Relaxed structures: Fm-3m HoTe(100) on Fm-3m NdSb(100)

9 cells of HoTe(100) on 8 of NdSb(100), with [01-1] along [001]; the film is strained by −1.1% and −1.1% in the plane and +0.4% along its normal. The learned potential PET-MAD placed the film on the substrate, for up to three pairs of terminations. DFT then relaxed up to 6 Å on each side of the interface, with the rest of the substrate held and the rest of the film rigid, and the same atoms of each slab alone.

The interface (36 Ho, 32 Nd, 32 Sb and 36 Te atoms), relaxed in r2SCAN+rVV10:
136
Lattice="9.0317 9.0317 0 -9.0317 9.0317 0 0 0 38.4" pbc="T T F"
Sb -0.003 0.017 7.616
Sb -4.519 4.532 7.616
Sb -0.003 4.532 7.616
Sb 4.513 4.532 7.616
Sb -4.519 9.048 7.616
Sb -0.003 9.048 7.616
Sb 4.512 9.048 7.616
Sb -0.003 13.564 7.616
Nd -2.258 2.276 7.771
Nd 2.258 2.276 7.771
Nd -6.774 6.792 7.771
Nd -2.258 6.792 7.771
Nd 2.258 6.792 7.771
Nd 6.773 6.792 7.771
Nd -2.258 11.307 7.771
Nd 2.258 11.307 7.771
Nd 0 0.011 10.931
Sb -2.262 2.27 10.947
Sb 2.254 2.27 10.947
Nd -4.516 4.527 10.931
Nd 0 4.527 10.931
Nd 4.516 4.527 10.931
Sb -6.778 6.786 10.947
Sb -2.262 6.786 10.947
Sb 2.254 6.786 10.947
Sb 6.77 6.786 10.947
Nd -4.516 9.043 10.931
Nd 0 9.043 10.931
Nd 4.516 9.043 10.931
Sb -2.262 11.302 10.947
Sb 2.254 11.302 10.947
Nd 0 13.559 10.931
Sb -0.004 0.003 14.1
Nd -2.24 2.265 14.14
Nd 2.259 2.266 14.078
Sb -4.517 4.522 14.148
Sb -0.004 4.528 14.1
Sb 4.521 4.528 14.099
Nd -6.773 6.799 14.14
Nd -2.257 6.782 14.142
Nd 2.259 6.764 14.139
Nd 6.774 6.782 14.142
Sb -4.51 9.034 14.099
Sb 0.002 9.041 14.147
Sb 4.515 9.041 14.148
Nd -2.275 11.297 14.139
Sb 0.002 13.554 14.148
Nd 2.258 11.297 14.187
Nd 0.015 0.017 17.233
Sb 2.261 2.263 17.212
Nd 0.015 4.508 17.232
Nd 4.507 4.508 17.231
Nd -4.525 9.048 17.231
Nd 0.006 9.04 17.246
Nd 4.513 9.042 17.247
Nd 0.006 13.548 17.246
Nd 4.513 13.548 17.246
Sb -2.192 2.263 17.375
Sb 2.26 6.715 17.371
Sb -6.772 6.842 17.374
Sb -2.255 6.778 17.416
Sb 6.775 6.779 17.418
Sb -2.319 11.294 17.371
Sb 2.259 11.294 17.533
Te -0.724 5.234 20.573
Te -3.793 8.301 20.571
Te 2.256 8.299 20.606
Te -0.732 11.283 20.605
Te 5.239 11.281 20.605
Te -3.792 14.262 20.572
Te 2.257 14.269 20.603
Te -0.724 17.335 20.574
Te -6.778 11.283 20.757
Ho 2.253 11.284 20.928
Ho -0.825 2.254 21.116
Ho 2.259 5.33 21.122
Ho -6.773 8.204 21.12
Ho -3.702 11.281 21.122
Ho -3.719 5.308 21.248
Ho -0.8 8.227 21.246
Ho 5.312 8.223 21.245
Ho -0.798 14.341 21.247
Ho -0.788 5.294 23.625
Ho 5.296 5.296 23.625
Ho -3.734 8.241 23.624
Ho 2.257 8.245 23.635
Ho -0.778 11.282 23.635
Ho 5.294 11.285 23.635
Ho 2.256 14.32 23.633
Ho -0.786 17.27 23.626
Ho -6.772 11.283 23.734
Te 2.257 11.283 24.091
Te -0.746 2.251 24.18
Te 2.255 5.255 24.184
Te -6.776 8.279 24.184
Te -3.769 11.284 24.184
Te -3.783 5.245 24.259
Te -0.737 8.29 24.258
Te 5.25 8.292 24.257
Te -0.738 14.275 24.259
Te -0.754 5.261 26.858
Te -3.765 8.272 26.858
Te 2.256 8.272 26.858
Te -6.775 11.283 26.858
Te -0.754 11.283 26.858
Te 5.267 11.283 26.858
Te -3.765 14.293 26.858
Te 2.256 14.293 26.858
Te -0.754 17.304 26.858
Ho -0.753 2.249 27.54
Ho -3.764 5.26 27.54
Ho 2.258 5.26 27.54
Ho -6.774 8.27 27.54
Ho -0.753 8.27 27.54
Ho 5.268 8.27 27.54
Ho -3.763 11.281 27.54
Ho 2.258 11.281 27.54
Ho -0.753 14.291 27.54
Ho 2.254 2.253 29.862
Ho -0.756 5.263 29.862
Ho 5.265 5.263 29.862
Ho -3.767 8.274 29.862
Ho 2.254 8.274 29.862
Ho 8.275 8.274 29.862
Ho -0.756 11.284 29.862
Ho 5.265 11.284 29.862
Ho 2.254 14.295 29.862
Te -0.756 2.254 30.647
Te -3.766 5.265 30.647
Te 2.255 5.265 30.647
Te -6.777 8.275 30.647
Te -0.756 8.275 30.647
Te 5.266 8.275 30.647
Te -3.766 11.286 30.647
Te 2.255 11.286 30.647
Te -0.756 14.296 30.647

The strained slab of Fm-3m HoTe(100) alone (36 Ho and 36 Te atoms), relaxed in r2SCAN+rVV10:
72
Lattice="9.0317 9.0317 0 -9.0317 9.0317 0 0 0 24" pbc="T T F"
Te -0.748 5.256 6.946
Te -3.762 8.268 6.947
Te 2.261 8.269 6.947
Te -0.75 11.279 6.948
Te 5.269 11.277 6.948
Te -3.761 14.286 6.947
Te 2.261 14.287 6.947
Te -0.749 17.301 6.947
Te -6.772 11.278 6.955
Ho -0.754 2.248 7.704
Ho -3.758 5.258 7.705
Ho 2.261 5.26 7.704
Ho -6.771 8.264 7.704
Ho -0.751 8.266 7.705
Ho 5.273 8.264 7.705
Ho -3.759 11.277 7.704
Ho 2.259 11.278 7.704
Ho -0.751 14.292 7.705
Ho -0.752 5.258 10.035
Ho -3.757 8.265 10.036
Ho 2.261 8.265 10.036
Ho -6.769 11.277 10.042
Ho -0.749 11.276 10.037
Ho 5.275 11.278 10.036
Ho -3.758 14.292 10.036
Ho 2.261 14.289 10.036
Ho -0.752 17.294 10.036
Te -0.748 2.245 10.701
Te -3.761 5.256 10.703
Te 2.261 5.256 10.701
Te -6.77 8.267 10.701
Te -0.749 8.267 10.703
Te 5.271 8.269 10.702
Te -3.759 11.278 10.701
Te 2.262 11.277 10.7
Te -0.749 14.286 10.703
Te 2.253 2.253 13.314
Te -0.758 5.264 13.314
Te 5.264 5.264 13.314
Te -3.768 8.274 13.314
Te 2.253 8.274 13.314
Te 8.274 8.274 13.314
Te -0.757 11.285 13.314
Te 5.264 11.285 13.314
Te 2.253 14.295 13.314
Ho -0.756 2.251 13.997
Ho -3.767 5.262 13.997
Ho 2.254 5.262 13.997
Ho -6.777 8.272 13.997
Ho -0.756 8.272 13.997
Ho 5.265 8.272 13.997
Ho -3.767 11.283 13.997
Ho 2.254 11.283 13.997
Ho -0.756 14.293 13.997
Ho 2.251 2.255 16.319
Ho -0.76 5.265 16.319
Ho 5.261 5.265 16.319
Ho -3.77 8.276 16.319
Ho 2.251 8.276 16.319
Ho 8.272 8.276 16.319
Ho -0.76 11.287 16.319
Ho 5.261 11.287 16.319
Ho 2.251 14.297 16.319
Te -0.759 2.256 17.103
Te -3.769 5.267 17.103
Te 2.252 5.267 17.103
Te -6.78 8.277 17.103
Te -0.759 8.277 17.103
Te 5.262 8.277 17.103
Te -3.77 11.288 17.103
Te 2.252 11.288 17.103
Te -0.759 14.299 17.103
